Relaxed point defects in CdS2O6F2 (P-3)

Each is one defect in a periodic cell, named by the atoms that it adds and removes. Nearby atoms may have rearranged, and its site needn't be the most stable one. Unless it was free, the lattice is the bulk crystal's, which may come from another functional.

In in place of one Cd atom (Cd17F36InO108S36, atomic moments summing to 0.8 μB), relaxed in r2SCAN+rVV10:
198
Lattice="-15.387 0 0 -7.6935 -13.3255 0 -7.6935 4.4418 13.777" pbc="T T T"
Cd -15.388 -8.884 0
Cd -5.131 -8.884 0.002
Cd -12.823 -4.438 0.002
Cd -7.693 -4.443 0
Cd -5.127 -0.004 0.004
In 0 0 -0.001
O -18.609 -11.604 1.332
O -13.475 -11.607 1.333
O -21.706 -10.308 1.324
O -16.553 -10.309 1.333
O -11.421 -10.312 1.332
O -18.703 -9.177 1.336
O -13.57 -9.18 1.334
O -16.04 -7.16 1.332
O -10.915 -7.162 1.328
O -5.784 -7.164 1.331
O -19.114 -5.871 1.33
O -13.985 -5.865 1.334
O -8.859 -5.868 1.331
O -16.134 -4.733 1.334
O -11.008 -4.735 1.334
O -5.876 -4.738 1.332
O -3.262 -2.751 1.348
O -13.46 -2.697 1.324
O -8.347 -2.72 1.33
O -6.291 -1.427 1.333
O -8.44 -0.292 1.331
O -3.301 -0.32 1.328
O -8.398 -11.553 1.398
O -8.444 -9.124 1.351
O -16.569 -1.497 1.393
O -11.374 -1.446 1.352
O -13.501 -0.273 1.4
S -17.954 -10.364 1.672
S -12.822 -10.366 1.671
S -7.712 -10.318 1.701
S -15.386 -5.92 1.671
S -10.26 -5.923 1.669
S -5.128 -5.924 1.669
S -12.773 -1.485 1.702
S -7.693 -1.48 1.669
S -2.594 -1.522 1.7
F -17.954 -10.367 3.235
F -12.82 -10.367 3.234
F -20.514 -5.925 3.232
F -15.386 -5.921 3.234
F -10.259 -5.926 3.232
F -7.694 -1.48 3.232
F -23.054 -10.285 3.265
F -18.025 -1.503 3.263
F -12.769 -1.541 3.265
F -20.517 -11.842 3.658
F -15.387 -11.844 3.653
F -10.258 -11.846 3.657
F -17.951 -7.402 3.653
F -12.823 -7.403 3.653
F -7.69 -7.394 3.656
F -15.386 -2.961 3.658
F -10.251 -2.968 3.656
F -5.137 -2.962 3.656
S -23.077 -7.399 5.219
S -17.951 -7.404 5.217
S -12.822 -7.405 5.216
S -20.521 -2.962 5.219
S -15.385 -2.962 5.221
S -10.254 -2.968 5.219
S -17.952 1.478 5.22
S -12.822 1.482 5.221
S -7.693 1.48 5.217
O -24.99 -10.608 5.558
O -19.861 -10.604 5.561
O -14.732 -10.606 5.556
O -22.331 -8.586 5.556
O -17.203 -8.59 5.554
O -12.074 -8.592 5.553
O -19.352 -7.458 5.555
O -14.223 -7.459 5.555
O -9.092 -7.453 5.556
O -22.422 -6.16 5.559
O -17.297 -6.163 5.556
O -12.167 -6.165 5.556
O -9.508 -4.155 5.557
O -19.774 -4.149 5.556
O -14.638 -4.149 5.559
O -16.786 -3.015 5.558
O -11.655 -3.02 5.558
O -6.535 -3.014 5.557
O -19.866 -1.723 5.558
O -14.731 -1.722 5.56
O -9.6 -1.728 5.559
O -17.205 0.291 5.557
O -12.076 0.294 5.556
O -6.946 0.293 5.554
O -14.224 1.428 5.558
O -9.094 1.426 5.555
O -3.966 1.426 5.559
Cd -20.516 -8.881 6.891
Cd -15.386 -8.885 6.888
Cd -10.256 -8.883 6.886
Cd -17.954 -4.44 6.886
Cd -12.82 -4.444 6.891
Cd -7.693 -4.442 6.888
Cd -15.388 0.001 6.889
Cd -10.257 -0.004 6.886
Cd -5.131 -0.001 6.891
O -26.807 -10.31 8.218
O -21.679 -10.31 8.222
O -16.55 -10.312 8.219
O -23.828 -9.177 8.223
O -18.698 -9.178 8.221
O -13.568 -9.175 8.22
O -21.174 -7.156 8.218
O -16.043 -7.162 8.217
O -10.907 -7.161 8.218
O -24.238 -5.87 8.219
O -19.119 -5.864 8.219
O -13.988 -5.869 8.219
O -21.266 -4.729 8.22
O -16.136 -4.735 8.218
O -10.999 -4.735 8.221
O -18.607 -2.719 8.221
O -13.477 -2.721 8.221
O -8.352 -2.724 8.217
O -21.682 -1.431 8.22
O -16.551 -1.426 8.222
O -11.422 -1.426 8.222
O -18.7 -0.292 8.224
O -13.571 -0.294 8.223
O -8.443 -0.298 8.221
O -16.042 1.722 8.221
O -10.913 1.72 8.216
O -5.784 1.724 8.218
S -23.081 -10.364 8.56
S -17.951 -10.366 8.556
S -12.821 -10.363 8.557
S -20.52 -5.916 8.558
S -15.389 -5.922 8.556
S -10.252 -5.922 8.558
S -17.952 -1.48 8.561
S -12.823 -1.481 8.56
S -7.696 -1.486 8.558
F -25.636 -5.922 10.121
F -20.523 -5.916 10.121
F -15.388 -5.924 10.119
F -23.084 -1.491 10.121
F -17.951 -1.481 10.124
F -12.823 -1.482 10.124
F -20.515 2.961 10.119
F -15.387 2.96 10.124
F -10.256 2.958 10.119
F -23.081 -7.404 10.545
F -12.744 -7.383 10.511
F -18.005 -7.343 10.513
F -20.514 -2.958 10.545
F -15.388 -2.963 10.542
F -10.259 -2.96 10.544
F -7.718 1.4 10.511
F -17.954 1.483 10.543
F -12.821 1.483 10.542
S -28.179 -7.363 12.075
S -23.081 -7.405 12.108
S -18.001 -7.4 12.076
S -25.645 -2.961 12.107
S -20.513 -2.961 12.108
S -15.388 -2.964 12.106
S -23.061 1.433 12.075
S -17.952 1.482 12.106
S -12.82 1.48 12.105
O -27.473 -8.565 12.449
O -22.334 -8.592 12.446
O -17.274 -8.613 12.378
O -24.483 -7.458 12.444
O -19.4 -7.438 12.426
O -14.205 -7.387 12.379
O -22.427 -6.165 12.447
O -27.512 -6.133 12.428
O -14.64 -4.151 12.443
O -24.898 -4.147 12.444
O -19.766 -4.149 12.443
O -21.914 -3.016 12.446
O -16.789 -3.019 12.443
O -11.659 -3.013 12.446
O -24.989 -1.721 12.445
O -19.858 -1.722 12.449
O -14.734 -1.724 12.445
O -22.329 0.239 12.425
O -17.204 0.296 12.443
O -12.071 0.293 12.44
O -19.353 1.428 12.445
O -14.221 1.425 12.443
O -22.376 2.668 12.379
O -17.299 2.723 12.445
O -12.165 2.72 12.445
O -17.313 -6.189 12.455
O -9.068 1.422 12.45
Cd -25.648 -8.88 13.774
Cd -17.951 -4.446 13.775
Cd -10.255 0 13.774

In in place of one Cd atom (Cd7F16InO48S16, charge +1), relaxed in HSE06:
88
Lattice="-5.129 -8.8837 0 -10.258 0 0 0 0 -13.777" pbc="T T T"
Cd -5.127 -0.001 -13.774
O -5.707 -7.258 -12.519
O -10.887 -7.159 -12.479
O -3.725 -5.902 -12.464
O -8.87 -5.848 -12.476
O -11.014 -4.757 -12.477
O -8.372 -2.708 -12.459
O -1.118 -1.316 -12.518
O -8.554 -0.311 -12.521
O -3.287 -0.28 -12.45
O -5.904 -4.865 -12.425
O -3.09 -2.685 -12.428
O -6.385 -1.34 -12.423
S -5.104 -6.001 -12.115
S -10.257 -5.922 -12.126
S -7.769 -1.463 -12.114
S -2.508 -1.426 -12.111
F -5.119 -6.084 -10.591
F -10.258 -5.923 -10.594
F -7.834 -1.403 -10.59
F -2.425 -1.408 -10.588
F -12.811 -7.401 -10.124
F -7.695 -7.395 -10.124
F -10.259 -2.969 -10.124
F -5.128 -2.961 -10.145
S -12.815 -7.405 -8.574
S -7.693 -7.398 -8.574
S -10.26 -2.966 -8.574
S -5.127 -2.962 -8.594
O -4.361 -4.125 -8.263
O -6.517 -3.044 -8.262
O -4.504 -1.718 -8.261
O -12.053 -8.571 -8.243
O -6.928 -8.562 -8.244
O -14.204 -7.486 -8.245
O -9.081 -7.476 -8.239
O -12.19 -6.164 -8.236
O -7.065 -6.157 -8.24
O -9.498 -4.129 -8.237
O -11.65 -3.043 -8.242
O -9.636 -1.722 -8.242
Cd -7.692 -4.442 -6.889
Cd -2.564 -4.442 -6.889
Cd -10.257 0 -6.888
Cd -5.127 0 -6.889
O -10.88 -7.166 -5.52
O -5.748 -7.162 -5.534
O -8.868 -5.84 -5.516
O -3.734 -5.842 -5.536
O -11.023 -4.759 -5.517
O -5.886 -4.755 -5.539
O -8.319 -2.728 -5.538
O -3.195 -2.72 -5.542
O -6.303 -1.407 -5.54
O -1.18 -1.398 -5.533
O -8.456 -0.322 -5.533
O -3.331 -0.314 -5.535
S -10.257 -5.922 -5.185
S -5.123 -5.918 -5.203
S -7.691 -1.486 -5.204
S -2.57 -1.479 -5.204
F -5.123 -5.915 -3.653
F -7.688 -1.49 -3.654
F -2.573 -1.483 -3.654
F -10.258 -5.924 -3.634
F -12.943 -7.488 -3.195
F -7.561 -7.477 -3.19
F -5.129 -2.959 -3.183
F -10.26 -2.811 -3.193
S -12.873 -7.462 -1.671
S -7.618 -7.421 -1.666
S -5.128 -2.96 -1.651
S -10.277 -2.891 -1.67
O -12.297 -6.2 -1.356
O -9.476 -4.025 -1.356
O -12.095 -8.604 -1.32
O -6.83 -8.574 -1.267
O -14.266 -7.573 -1.276
O -8.999 -7.544 -1.349
O -7.012 -6.177 -1.321
O -4.37 -4.125 -1.301
O -11.656 -2.991 -1.323
O -6.514 -3.033 -1.298
O -4.498 -1.722 -1.299
O -9.676 -1.632 -1.268
Cd -12.821 -4.443 -0.002
Cd -7.691 -4.443 -0.001
In -10.256 -0.002 -0.007

In in place of one Cd atom (Cd7F16InO48S16, atomic moments summing to 0.9 μB), loosely relaxed in HSE06:
88
Lattice="-5.129 -8.8837 0 -10.258 0 0 0 0 -13.777" pbc="T T T"
O -3.754 -5.856 -12.453
O -8.315 -2.703 -12.451
O -10.878 -7.166 -12.424
O -8.869 -5.839 -12.423
O -11.023 -4.762 -12.422
O -5.874 -4.714 -12.44
O -3.239 -2.736 -12.441
O -1.19 -1.47 -12.355
O -6.269 -1.434 -12.432
O -3.311 -0.329 -12.448
O -5.803 -7.121 -12.348
O -8.392 -0.297 -12.348
S -10.257 -5.923 -12.084
S -5.134 -5.884 -12.072
S -7.652 -1.492 -12.069
S -2.595 -1.511 -12.073
F -10.257 -5.923 -10.542
F -5.095 -5.823 -10.532
F -7.625 -1.556 -10.528
F -2.66 -1.509 -10.532
F -12.824 -7.402 -10.115
F -7.688 -7.407 -10.116
F -10.252 -2.956 -10.115
F -5.126 -2.961 -10.1
S -12.823 -7.402 -8.574
S -7.692 -7.406 -8.574
S -10.254 -2.961 -8.574
S -5.127 -2.962 -8.559
O -12.06 -8.565 -8.237
O -6.93 -8.57 -8.235
O -14.211 -7.481 -8.234
O -9.081 -7.486 -8.24
O -12.197 -6.161 -8.236
O -7.066 -6.165 -8.235
O -9.491 -4.125 -8.24
O -4.371 -4.129 -8.221
O -11.642 -3.041 -8.237
O -6.515 -3.033 -8.22
O -9.628 -1.72 -8.231
O -4.494 -1.725 -8.219
Cd -12.821 -4.442 -6.889
Cd -7.692 -4.442 -6.89
Cd -10.257 0 -6.889
Cd -5.128 -0.001 -6.891
O -10.89 -7.16 -5.564
O -8.868 -5.853 -5.561
O -11.012 -4.756 -5.56
O -5.756 -7.164 -5.546
O -3.741 -5.844 -5.542
O -5.893 -4.76 -5.54
O -8.318 -2.721 -5.545
O -3.188 -2.724 -5.543
O -6.304 -1.4 -5.542
O -1.174 -1.404 -5.544
O -8.454 -0.316 -5.544
O -3.325 -0.319 -5.542
S -10.256 -5.923 -5.222
S -5.13 -5.923 -5.205
S -7.692 -1.48 -5.206
S -2.562 -1.482 -5.205
F -10.257 -5.925 -3.681
F -5.132 -5.927 -3.664
F -7.694 -1.479 -3.665
F -2.561 -1.483 -3.664
F -12.716 -7.378 -3.25
F -7.76 -7.328 -3.249
F -10.285 -3.064 -3.249
F -5.128 -2.96 -3.236
S -12.788 -7.375 -1.709
S -7.732 -7.393 -1.708
S -10.249 -3.003 -1.708
S -5.128 -2.962 -1.694
O -6.994 -8.59 -1.43
O -14.193 -7.416 -1.431
O -4.361 -4.123 -1.358
O -6.516 -3.046 -1.354
O -9.581 -1.765 -1.431
O -4.505 -1.72 -1.352
O -12.073 -8.557 -1.331
O -9.116 -7.45 -1.344
O -12.145 -6.15 -1.34
O -7.068 -6.184 -1.325
O -9.509 -4.172 -1.339
O -11.629 -3.031 -1.33
Cd -12.821 -4.443 -0.002
Cd -7.692 -4.443 0
In -10.256 0 -0.003
Cd -5.128 -0.001 0

In in place of one Cd atom (Cd7F16InO48S16, charge -1), relaxed in HSE06:
88
Lattice="-5.129 -8.8837 0 -10.258 0 0 0 0 -13.777" pbc="T T T"
In -5.126 -8.868 -13.773
O -3.852 -5.92 -12.639
O -8.318 -2.604 -12.621
O -3.217 -0.388 -12.632
O -5.869 -4.628 -12.416
O -3.32 -2.784 -12.422
O -6.201 -1.48 -12.413
O -10.783 -7.212 -12.322
O -8.884 -5.733 -12.318
O -11.115 -4.828 -12.316
O -5.892 -7.003 -11.968
S -10.261 -5.925 -11.992
S -5.145 -5.805 -12.016
S -2.653 -1.57 -12.035
O -1.241 -1.622 -12.031
S -7.582 -1.526 -12.016
O -8.258 -0.284 -11.988
F -4.787 -5.511 -10.53
F -7.505 -1.955 -10.521
F -3.038 -1.418 -10.534
F -10.26 -5.928 -10.44
F -7.766 -7.455 -10.104
F -12.826 -7.334 -10.103
F -10.196 -2.98 -10.108
F -5.122 -2.952 -10.042
S -12.816 -7.395 -8.573
S -7.708 -7.405 -8.574
S -10.249 -2.967 -8.577
S -5.122 -2.956 -8.512
O -12.051 -8.567 -8.274
O -7.074 -6.154 -8.287
O -11.646 -3.047 -8.276
O -6.939 -8.559 -8.218
O -14.2 -7.48 -8.219
O -9.083 -7.47 -8.182
O -12.186 -6.167 -8.189
O -9.498 -4.127 -8.202
O -4.383 -4.13 -8.166
O -6.508 -3.009 -8.163
O -9.634 -1.725 -8.219
O -4.475 -1.729 -8.163
Cd -5.13 -8.882 -6.89
Cd -12.818 -4.442 -6.888
Cd -7.69 -4.441 -6.896
Cd -5.13 -0.001 -6.884
O -5.751 -7.152 -5.565
O -10.901 -7.145 -5.616
O -8.867 -5.866 -5.615
O -10.992 -4.744 -5.613
O -5.88 -4.75 -5.591
O -3.198 -2.717 -5.588
O -6.307 -1.407 -5.576
O -1.185 -1.401 -5.558
O -8.454 -0.323 -5.556
O -3.736 -5.834 -5.499
O -8.315 -2.728 -5.51
O -3.336 -0.317 -5.495
S -10.253 -5.919 -5.267
S -5.135 -5.911 -5.207
S -7.687 -1.479 -5.202
S -2.569 -1.49 -5.202
F -10.253 -5.921 -3.737
F -5.198 -5.892 -3.677
F -2.556 -1.555 -3.672
F -7.65 -1.447 -3.671
F -12.309 -7.491 -3.257
F -7.869 -6.923 -3.251
F -10.558 -3.352 -3.254
F -5.13 -2.955 -3.34
O -7.123 -8.601 -1.79
S -7.799 -7.36 -1.759
O -14.133 -7.29 -1.793
S -12.721 -7.336 -1.763
S -10.245 -3.078 -1.753
S -5.128 -2.965 -1.788
O -9.511 -1.87 -1.765
O -4.283 -4.071 -1.468
O -6.506 -3.148 -1.461
O -4.595 -1.684 -1.452
O -9.181 -7.408 -1.368
O -12.064 -6.119 -1.367
O -9.517 -4.251 -1.353
O -12.163 -8.514 -1.153
O -11.555 -2.987 -1.164
O -7.066 -6.285 -1.144
Cd -12.826 -4.454 -0.007
Cd -7.692 -4.441 0.001
Cd -5.126 -0.004 -0.002

Cl in place of one S atom (Cd8ClF16O48S15, charge -1), loosely relaxed in r2SCAN+rVV10:
88
Lattice="-5.129 -8.8837 0 -10.258 0 0 0 0 -13.777" pbc="T T T"
Cd -5.154 -8.693 -13.74
Cd -7.589 -4.514 -13.699
Cd -2.71 -4.617 -13.337
O -4.247 -6.453 -13.115
O -3.369 -2.477 -12.678
O -10.922 -7.1 -12.469
O -10.79 -4.671 -12.5
O -1.23 -1.335 -12.454
O -8.764 -5.984 -12.419
O -8.241 -2.779 -12.357
O -6.266 -1.369 -12.403
O -8.467 -0.353 -12.442
O -3.32 -0.084 -12.448
O -5.918 -4.966 -12.213
S -2.645 -1.342 -12.192
S -10.176 -5.91 -12.124
S -7.666 -1.489 -12.076
O -6.091 -7.381 -12.038
Cl -5.153 -6.217 -11.923
F -3.092 -4.892 -11.27
F -10.215 -5.914 -10.552
F -2.711 -1.463 -10.623
F -7.671 -1.438 -10.503
F -10.279 -2.899 -10.154
F -12.795 -7.497 -10.127
F -7.885 -7.482 -10.057
F -5.166 -2.927 -10.129
S -12.842 -7.442 -8.576
S -5.163 -2.955 -8.58
S -10.274 -2.928 -8.599
S -7.779 -7.42 -8.513
O -14.256 -7.468 -8.273
O -7.095 -6.173 -8.261
O -9.53 -4.123 -8.278
O -12.131 -8.633 -8.17
O -7.019 -8.599 -8.172
O -12.173 -6.211 -8.24
O -4.44 -4.157 -8.246
O -11.672 -2.973 -8.247
O -6.567 -2.993 -8.235
O -9.611 -1.698 -8.233
O -4.501 -1.727 -8.206
O -9.157 -7.44 -8.085
Cd -2.578 -4.449 -6.993
Cd -5.154 -8.881 -6.898
Cd -7.718 -4.43 -6.93
Cd -5.186 -0.042 -6.832
O -5.804 -7.147 -5.592
O -3.745 -5.863 -5.634
O -8.86 -5.828 -5.57
O -11.026 -4.727 -5.625
O -5.892 -4.723 -5.598
O -3.213 -2.766 -5.589
O -8.399 -2.74 -5.56
O -1.186 -1.426 -5.551
O -10.894 -7.15 -5.532
O -6.358 -1.43 -5.487
O -8.515 -0.314 -5.5
O -3.361 -0.345 -5.513
S -5.138 -5.908 -5.266
S -10.263 -5.888 -5.237
S -7.766 -1.503 -5.174
S -2.585 -1.525 -5.211
F -5.107 -5.907 -3.709
F -10.259 -5.825 -3.68
F -2.583 -1.571 -3.654
F -7.79 -1.543 -3.616
F -12.569 -7.389 -3.324
F -7.667 -7.419 -3.287
F -5.185 -3.082 -3.185
F -10.365 -2.938 -3.044
S -12.85 -7.499 -1.779
O -14.26 -7.794 -1.747
S -7.697 -7.405 -1.717
S -5.101 -2.94 -1.616
S -10.3 -3.049 -1.465
O -12.022 -8.616 -1.373
O -6.977 -8.602 -1.355
O -9.106 -7.428 -1.416
O -7.019 -6.177 -1.382
O -4.512 -1.635 -1.447
O -12.435 -6.223 -1.273
O -9.399 -4.166 -1.278
O -4.3 -4.061 -1.223
O -6.49 -3.009 -1.212
O -11.666 -3.284 -1.097
O -9.749 -1.777 -1.072
Cd -10.254 -8.846 -0.015

Cl in place of one S atom (Cd8ClF16O48S15, atomic moments summing to 0.9 μB), loosely relaxed in r2SCAN+rVV10:
88
Lattice="-5.129 -8.8837 0 -10.258 0 0 0 0 -13.777" pbc="T T T"
Cd -10.255 -8.853 -13.754
Cd -7.686 -4.527 -13.682
Cd -2.59 -4.476 -13.631
O -4.941 -6.744 -13.166
O -3.176 -2.52 -12.558
O -8.411 -0.364 -12.565
O -10.974 -7.11 -12.462
O -10.861 -4.674 -12.521
O -1.101 -1.253 -12.466
O -3.239 -0.101 -12.488
O -8.83 -5.977 -12.386
O -6.229 -1.399 -12.372
O -8.224 -2.785 -12.347
S -2.513 -1.31 -12.165
S -10.249 -5.913 -12.111
S -7.643 -1.489 -12.093
O -6.153 -5.119 -11.896
Cl -5.178 -6.214 -11.806
F -3.238 -5.218 -11.684
O -5.557 -7.264 -10.894
F -10.327 -5.878 -10.553
F -2.536 -1.353 -10.604
F -7.722 -1.366 -10.539
F -10.319 -2.901 -10.17
F -5.079 -2.899 -10.151
F -8.055 -7.483 -10.078
F -12.813 -7.45 -10.099
S -10.3 -2.914 -8.607
S -5.112 -2.937 -8.591
S -12.836 -7.416 -8.538
S -7.831 -7.375 -8.538
O -7.14 -6.12 -8.365
O -9.53 -4.091 -8.289
O -4.377 -4.135 -8.266
O -11.696 -2.99 -8.253
O -6.521 -2.993 -8.283
O -9.661 -1.665 -8.268
O -12.118 -8.611 -8.166
O -7.048 -8.545 -8.223
O -14.244 -7.434 -8.22
O -12.166 -6.181 -8.213
O -4.467 -1.704 -8.207
O -9.178 -7.383 -8.024
Cd -7.71 -4.41 -6.966
Cd -5.199 -8.854 -6.925
Cd -12.819 -4.442 -6.919
Cd -5.178 -0.035 -6.823
O -5.842 -7.105 -5.63
O -3.758 -5.856 -5.594
O -8.827 -5.811 -5.576
O -10.99 -4.705 -5.593
O -5.885 -4.678 -5.629
O -8.416 -2.709 -5.62
O -1.192 -1.411 -5.563
O -8.52 -0.282 -5.558
O -10.874 -7.127 -5.544
O -3.221 -2.749 -5.547
O -6.368 -1.414 -5.498
O -3.363 -0.325 -5.484
S -5.165 -5.879 -5.279
S -10.227 -5.877 -5.238
S -7.784 -1.476 -5.223
S -2.584 -1.503 -5.195
F -5.185 -5.884 -3.717
F -10.209 -5.848 -3.675
F -7.842 -1.517 -3.661
F -2.543 -1.54 -3.633
F -7.684 -7.362 -3.251
F -12.518 -7.317 -3.33
F -10.25 -3.099 -3.214
F -5.235 -3.089 -3.103
O -14.213 -7.753 -1.77
S -12.797 -7.484 -1.804
S -7.698 -7.404 -1.691
S -10.231 -3.125 -1.651
S -5.173 -2.981 -1.546
O -11.977 -8.609 -1.423
O -6.954 -8.602 -1.377
O -9.1 -7.462 -1.365
O -7.039 -6.177 -1.311
O -9.468 -4.307 -1.336
O -11.629 -3.176 -1.304
O -9.566 -1.892 -1.304
O -4.517 -1.719 -1.323
O -12.384 -6.224 -1.245
O -4.424 -4.149 -1.15
O -6.561 -3.018 -1.143
Cd -10.186 -0.052 -0.185

Cl in place of one S atom (Cd18ClF36O108S35, charge +1), loosely relaxed in r2SCAN+rVV10:
198
Lattice="-15.387 0 0 -7.6935 -13.3255 0 -7.6935 4.4418 13.777" pbc="T T T"
O -18.641 -11.621 1.318
O -13.421 -11.592 1.329
O -16.595 -10.31 1.302
O -11.379 -10.268 1.34
O -18.757 -9.198 1.334
O -13.535 -9.165 1.267
O -16.069 -7.152 1.275
O -10.875 -7.208 1.336
O -5.766 -7.228 1.335
O -19.119 -5.915 1.262
O -13.987 -5.903 1.282
O -8.839 -5.887 1.317
O -11.004 -4.782 1.309
O -5.888 -4.797 1.329
O -16.111 -4.724 1.281
O -13.513 -2.71 1.265
O -8.346 -2.726 1.334
O -3.194 -2.698 1.294
O -16.538 -1.381 1.332
O -11.468 -1.398 1.329
O -6.29 -1.431 1.332
O -13.635 -0.292 1.339
O -8.44 -0.299 1.339
O -3.308 -0.27 1.326
O -8.315 -11.598 1.442
O -21.717 -10.291 1.439
O -8.454 -9.224 1.447
S -15.39 -5.927 1.621
S -17.989 -10.38 1.659
Cl -7.699 -10.372 1.745
S -12.791 -10.34 1.657
S -5.12 -5.97 1.654
S -10.238 -5.95 1.661
S -12.867 -1.48 1.656
S -7.691 -1.486 1.676
S -2.559 -1.457 1.657
F -17.978 -10.377 3.217
F -12.815 -10.305 3.212
F -20.461 -5.969 3.21
F -15.391 -5.93 3.181
F -10.243 -5.947 3.218
F -17.945 -1.476 3.214
F -12.885 -1.518 3.212
F -7.687 -1.49 3.236
F -23.083 -10.374 3.353
F -20.544 -11.844 3.619
F -15.384 -11.83 3.626
F -10.253 -11.831 3.616
F -17.939 -7.412 3.634
F -12.823 -7.383 3.628
F -7.687 -7.424 3.616
F -15.412 -2.97 3.632
F -10.282 -2.969 3.621
F -5.12 -2.975 3.625
S -23.069 -7.421 5.19
S -17.944 -7.417 5.199
S -12.814 -7.393 5.194
S -20.513 -2.974 5.191
S -15.405 -2.966 5.198
S -10.272 -2.967 5.187
S -17.95 1.489 5.19
S -12.843 1.47 5.193
S -7.688 1.485 5.192
O -24.99 -10.594 5.519
O -19.883 -10.616 5.529
O -14.724 -10.602 5.533
O -22.316 -8.608 5.514
O -17.196 -8.605 5.535
O -12.061 -8.582 5.516
O -19.347 -7.475 5.529
O -9.083 -7.478 5.522
O -14.213 -7.45 5.538
O -22.417 -6.18 5.519
O -17.291 -6.177 5.541
O -12.159 -6.155 5.535
O -19.767 -4.161 5.529
O -14.656 -4.152 5.534
O -9.522 -4.155 5.518
O -16.805 -3.019 5.54
O -11.672 -3.02 5.53
O -6.528 -3.029 5.522
O -19.859 -1.733 5.528
O -14.751 -1.723 5.527
O -9.617 -1.726 5.518
O -17.201 0.302 5.516
O -12.093 0.283 5.515
O -6.94 0.297 5.52
O -14.246 1.413 5.522
O -9.089 1.432 5.528
O -3.964 1.434 5.519
Cd -7.704 -4.454 6.846
Cd -10.262 0.002 6.846
Cd -20.5 -8.892 6.88
Cd -15.372 -8.882 6.867
Cd -10.263 -8.875 6.875
Cd -17.959 -4.458 6.87
Cd -12.834 -4.438 6.867
Cd -15.405 -0.015 6.879
Cd -5.123 -0.006 6.851
O -26.795 -10.331 8.176
O -21.684 -10.326 8.18
O -16.533 -10.309 8.202
O -23.821 -9.172 8.182
O -18.682 -9.172 8.217
O -13.549 -9.182 8.197
O -21.195 -7.173 8.177
O -16.035 -7.174 8.22
O -10.933 -7.16 8.205
O -24.26 -5.873 8.191
O -19.133 -5.888 8.194
O -13.991 -5.86 8.216
O -21.28 -4.746 8.193
O -16.152 -4.747 8.227
O -11.019 -4.731 8.207
O -18.614 -2.737 8.203
O -13.49 -2.705 8.191
O -8.358 -2.722 8.153
O -21.682 -1.44 8.157
O -16.555 -1.448 8.211
O -11.427 -1.42 8.183
O -18.701 -0.308 8.201
O -13.571 -0.277 8.183
O -8.438 -0.294 8.162
O -16.059 1.726 8.179
O -10.899 1.726 8.194
O -5.777 1.714 8.185
S -23.085 -10.367 8.519
S -17.934 -10.364 8.54
S -12.808 -10.376 8.523
S -20.537 -5.937 8.525
S -10.272 -5.92 8.537
S -17.959 -1.498 8.541
S -12.828 -1.467 8.522
S -7.697 -1.486 8.493
S -15.391 -5.928 8.554
F -25.652 -5.921 10.104
F -20.542 -5.948 10.09
F -15.384 -5.931 10.123
F -23.081 -1.491 10.058
F -17.963 -1.502 10.108
F -12.826 -1.462 10.087
F -20.489 2.943 10.087
F -15.392 2.958 10.083
F -10.233 2.951 10.107
F -7.726 1.312 10.447
F -23.103 -7.414 10.533
F -20.635 -2.868 10.451
F -10.112 -2.901 10.458
F -17.948 1.465 10.536
F -12.822 1.499 10.529
F -12.969 -7.383 10.626
F -17.855 -7.284 10.63
F -15.359 -3.095 10.626
S -25.563 -2.882 12.014
S -20.624 -2.948 12.005
S -23.052 1.366 12.001
S -23.092 -7.41 12.092
S -17.95 1.461 12.095
S -12.816 1.487 12.088
S -28.259 -7.388 12.179
S -17.9 -7.375 12.183
S -15.392 -3.016 12.18
O -19.908 -4.181 12.274
O -11.6 -2.888 12.287
O -22.34 2.6 12.269
O -22.338 -8.593 12.432
O -24.492 -7.465 12.443
O -22.439 -6.168 12.431
O -24.89 -4.095 12.411
O -22.016 -2.989 12.366
O -19.908 -1.765 12.416
O -24.9 -1.655 12.37
O -22.323 0.179 12.364
O -17.201 0.274 12.435
O -12.069 0.298 12.421
O -19.352 1.403 12.436
O -14.216 1.43 12.436
O -9.048 1.396 12.41
O -17.301 2.702 12.442
O -12.158 2.725 12.437
O -27.509 -8.578 12.481
O -17.171 -8.584 12.479
O -19.306 -7.428 12.488
O -27.579 -6.153 12.486
O -16.8 -3.04 12.495
O -14.728 -1.776 12.483
O -14.254 -7.417 12.615
O -17.233 -6.166 12.624
O -14.675 -4.202 12.606
Cd -18.177 -4.387 13.635
Cd -12.667 -4.286 13.628
Cd -23.019 4.206 13.63
Cd -23.09 -4.452 13.76
Cd -20.517 -0.019 13.754
Cd -15.383 0.017 13.765
Cd -10.257 0.003 13.753
Cd -17.936 4.422 13.772
Cd -12.838 4.429 13.765
